Relaxed structures: P-4m2 Ga2AsP(112) [zincblende (110)] on F-43m ScPtSb(110)

2 cells of Ga2AsP(112) on 3 of ScPtSb(110), with [11-1] along [1-1-2]; the film is strained by −0.8% and −1.0% in the plane and +0.5% along its normal. The learned potential PET-MAD placed the film on the substrate, for up to three pairs of terminations. DFT then relaxed up to 6 Å on each side of the interface, with the rest of the substrate held and the rest of the film rigid, and the same atoms of each slab alone.

The interface (24 As, 48 Ga, 24 P, 30 Pt, 30 Sb and 30 Sc atoms), relaxed in r2SCAN+rVV10:
186
Lattice="4.482 6.3384 0 -8.9639 6.3384 0 0 0 57.6" pbc="T T F"
Sb -6.72 6.236 6.526
Sb -2.238 6.236 6.526
Sb 2.244 6.236 6.526
Sc -2.238 3.084 6.806
Sc -6.72 9.422 6.806
Sc -2.238 9.422 6.806
Pt 0.001 1.497 6.889
Pt -4.481 7.836 6.889
Pt 0.001 7.836 6.889
Sc -4.481 6.318 8.939
Sc 0.001 6.318 8.939
Sc -4.481 12.657 8.939
Sb -4.482 3.183 8.958
Sb 0 3.183 8.958
Pt -2.244 4.739 8.955
Pt 2.238 4.739 8.955
Sb -4.482 9.521 8.958
Pt -2.244 11.078 8.955
Pt 0 1.585 11.19
Sc -2.241 3.169 11.19
Sc 2.241 3.169 11.19
Sb -6.723 6.338 11.19
Sb -2.241 6.338 11.19
Sb 2.241 6.338 11.19
Pt -4.482 7.923 11.19
Pt 0 7.923 11.19
Sc -2.241 9.508 11.19
Sc 0 0 13.431
Sb -4.482 3.169 13.431
Sb 0 3.169 13.431
Pt -6.723 4.754 13.431
Pt -2.241 4.754 13.431
Pt 2.241 4.754 13.431
Sc -4.482 6.338 13.431
Sc 0 6.338 13.431
Sb -4.482 9.508 13.431
Pt 0 1.585 15.672
Sc -2.241 3.169 15.672
Sc 2.241 3.169 15.672
Sb -6.723 6.338 15.672
Sb -2.241 6.338 15.672
Sb 2.241 6.338 15.672
Pt -4.482 7.923 15.672
Pt 0 7.923 15.672
Sc -2.241 9.508 15.672
Sc 0 0 17.913
Sb -4.482 3.169 17.913
Sb 0 3.169 17.913
Pt -6.723 4.754 17.913
Pt -2.241 4.754 17.913
Pt 2.241 4.754 17.913
Sc -4.482 6.338 17.913
Sc 0 6.338 17.913
Sb -4.482 9.508 17.913
Pt 0 1.585 20.154
Sc -2.241 3.169 20.154
Sc 2.241 3.169 20.154
Sb -6.723 6.338 20.154
Sb -2.241 6.338 20.154
Sb 2.241 6.338 20.154
Pt -4.482 7.923 20.154
Pt 0 7.923 20.154
Sc -2.241 9.508 20.154
Sb -0.002 3.152 22.385
Pt 2.242 4.742 22.373
Pt -6.718 4.76 22.43
Pt -2.244 4.751 22.359
Sc -4.489 6.346 22.413
Sc -0.002 6.337 22.373
Sb -4.464 9.503 22.404
Sb -0.016 9.515 22.378
Sc -4.473 12.65 22.385
Pt 0.006 1.505 24.606
Sc -2.27 3.139 24.564
Sb 2.211 6.337 24.599
Sb -2.244 6.354 24.57
Pt -0.022 7.938 24.59
Sc -6.707 9.495 24.579
Sb -6.685 6.331 24.721
Pt -4.463 7.942 24.659
Sc -2.237 9.534 24.735
Sb 0.006 3.236 26.602
Pt -2.178 4.807 26.734
Pt 2.139 4.882 26.825
Sb -4.355 3.155 26.881
Pt -6.817 4.821 26.939
Sc -0.093 6.447 26.86
Sb -4.73 9.555 26.895
Sc 4.374 6.381 26.967
Sc -4.152 6.465 27.058
As -0.794 2.141 28.967
Ga -1.202 4.761 29.046
P 1.238 5.527 28.992
Ga 1.271 7.944 29.018
As -5.508 5.644 29.151
P -2.866 8.14 29.213
Ga -5.196 8.088 29.323
Ga -3.022 10.474 29.255
Ga 0.327 1.43 31.037
Ga 2.322 4.777 30.997
As -4.278 11.677 30.996
Ga -4.313 4.701 31.136
As 0.257 8.628 31.119
P -6.519 8.76 31.102
P -2.031 5.276 31.193
Ga -1.932 7.595 31.214
P -0.833 2.167 33.022
Ga -5.402 7.821 33.014
Ga -0.9 4.507 33.074
P -5.427 5.459 33.066
As 1.319 5.463 33.078
Ga 1.388 7.869 33.112
As -3.113 8.584 33.078
Ga -3.164 10.998 33.081
Ga 0.204 1.436 34.998
Ga -4.278 4.605 34.998
As -2.01 5.418 35.034
As -6.492 8.587 35.034
P 0.223 8.588 35.038
P -4.259 11.757 35.038
Ga 2.473 4.661 35.073
Ga -2.009 7.83 35.073
As -0.884 2.256 37.006
Ga -0.883 4.669 37.045
As -5.366 5.426 37.006
P 1.349 5.427 37.01
Ga -5.365 7.838 37.045
Ga 1.33 7.782 36.97
P -3.133 8.596 37.01
Ga -3.152 10.951 36.97
Ga 2.456 4.621 38.942
Ga -2.026 7.79 38.942
Ga 0.244 1.508 39.017
Ga -4.238 4.677 39.017
P -2.006 5.435 38.982
P -6.488 8.604 38.982
As 0.242 8.603 38.978
As -4.24 11.772 38.978
Ga -0.899 4.629 40.914
Ga -5.381 7.798 40.914
P -0.88 2.274 40.954
P -5.362 5.443 40.954
As 1.368 5.442 40.95
Ga 1.37 7.855 40.989
As -3.114 8.611 40.95
Ga -3.112 11.024 40.989
Ga 0.227 1.468 42.886
Ga -4.255 4.637 42.886
As -1.987 5.45 42.922
As -6.469 8.619 42.922
P 0.246 8.62 42.926
P -4.236 11.79 42.926
Ga 2.496 4.694 42.961
Ga -1.986 7.863 42.961
As -0.861 2.289 44.894
Ga -0.86 4.702 44.933
As -5.343 5.458 44.894
P 1.372 5.459 44.898
Ga 1.353 7.815 44.858
Ga -5.342 7.871 44.933
P -3.11 8.629 44.898
Ga -3.129 10.984 44.858
Ga 2.475 4.646 46.82
Ga -2.007 7.816 46.82
Ga 0.286 1.512 46.87
Ga -4.196 4.681 46.87
P -1.967 5.454 46.887
P -6.449 8.623 46.887
As 0.279 8.604 46.877
As -4.202 11.773 46.877
P -0.856 2.3 48.798
P -5.338 5.469 48.798
As 1.37 5.453 48.836
As -3.112 8.623 48.836
Ga -0.917 4.654 48.895
Ga -5.399 7.824 48.895
Ga 1.405 7.87 48.932
Ga -3.077 11.039 48.932
Ga 0.538 1.289 50.37
Ga 2.871 4.439 50.406
Ga -3.944 4.458 50.37
Ga -1.611 7.608 50.406
P 0.415 8.567 50.971
P -4.067 11.736 50.971
As -1.83 5.321 51.096
As -6.312 8.49 51.096

The strained slab of P-4m2 Ga2AsP(112) [zincblende (110)] alone (24 As, 48 Ga and 24 P atoms), relaxed in r2SCAN+rVV10:
96
Lattice="4.482 6.3384 0 -8.9639 6.3384 0 0 0 35.84" pbc="T T F"
As -0.712 2.127 6.793
As -5.194 5.297 6.793
P 1.459 5.266 6.911
P -3.023 8.435 6.911
Ga -0.603 4.41 7.511
Ga 1.687 7.497 7.475
Ga -5.085 7.579 7.512
Ga -2.796 10.666 7.476
Ga 0.222 1.487 8.992
Ga 2.446 4.563 8.95
Ga -4.259 4.657 8.991
Ga -2.036 7.732 8.951
As 0.231 8.572 9.047
As -4.252 11.74 9.048
P -2.017 5.381 9.084
P -6.5 8.551 9.084
P -0.882 2.211 11
Ga -0.895 4.569 11.013
P -5.364 5.379 10.999
As 1.378 5.385 11.003
Ga -5.378 7.738 11.013
As -3.104 8.555 11.003
Ga 1.359 7.805 11.064
Ga -3.124 10.974 11.064
Ga 0.204 1.415 12.95
Ga -4.278 4.584 12.95
Ga 2.473 4.641 13.025
As -2.01 5.397 12.986
Ga -2.009 7.81 13.025
As -6.492 8.566 12.986
P 0.223 8.568 12.989
P -4.259 11.737 12.989
Ga 1.33 7.762 14.922
Ga -3.152 10.931 14.922
As -0.884 2.236 14.958
Ga -0.883 4.649 14.997
As -5.366 5.405 14.958
P 1.349 5.406 14.961
Ga -5.365 7.818 14.997
P -3.133 8.576 14.961
Ga 2.456 4.601 16.894
P -2.007 5.415 16.933
Ga -2.026 7.77 16.894
P -6.488 8.584 16.933
As 0.242 8.582 16.93
As -4.24 11.752 16.93
Ga 0.243 1.488 16.969
Ga -4.238 4.657 16.969
P -0.88 2.253 18.905
Ga -0.9 4.609 18.866
P -5.362 5.423 18.905
As 1.368 5.421 18.902
Ga -5.381 7.778 18.866
Ga 1.37 7.834 18.941
As -3.114 8.591 18.902
Ga -3.112 11.004 18.941
Ga 0.227 1.448 20.838
Ga -4.255 4.617 20.838
Ga 2.496 4.673 20.913
As -1.987 5.43 20.874
Ga -1.986 7.842 20.913
As -6.469 8.599 20.874
P 0.246 8.6 20.877
P -4.236 11.769 20.877
As -0.861 2.268 22.846
As -5.343 5.438 22.846
P 1.372 5.439 22.849
Ga 1.353 7.794 22.81
P -3.11 8.608 22.849
Ga -3.129 10.963 22.81
Ga -0.86 4.681 22.885
Ga -5.342 7.85 22.885
Ga 0.286 1.492 24.821
Ga 2.475 4.626 24.772
Ga -4.196 4.661 24.821
P -1.968 5.434 24.839
Ga -2.007 7.795 24.772
P -6.45 8.603 24.839
As 0.279 8.584 24.829
As -4.203 11.753 24.829
P -0.856 2.279 26.75
P -5.338 5.448 26.75
Ga -0.918 4.634 26.847
As 1.37 5.433 26.787
Ga -5.399 7.803 26.847
As -3.112 8.602 26.787
Ga 1.405 7.849 26.884
Ga -3.077 11.019 26.884
Ga 0.538 1.269 28.322
Ga -3.944 4.438 28.322
Ga 2.871 4.418 28.358
Ga -1.611 7.588 28.358
P 0.415 8.547 28.923
P -4.067 11.716 28.923
As -1.831 5.301 29.047
As -6.312 8.47 29.047
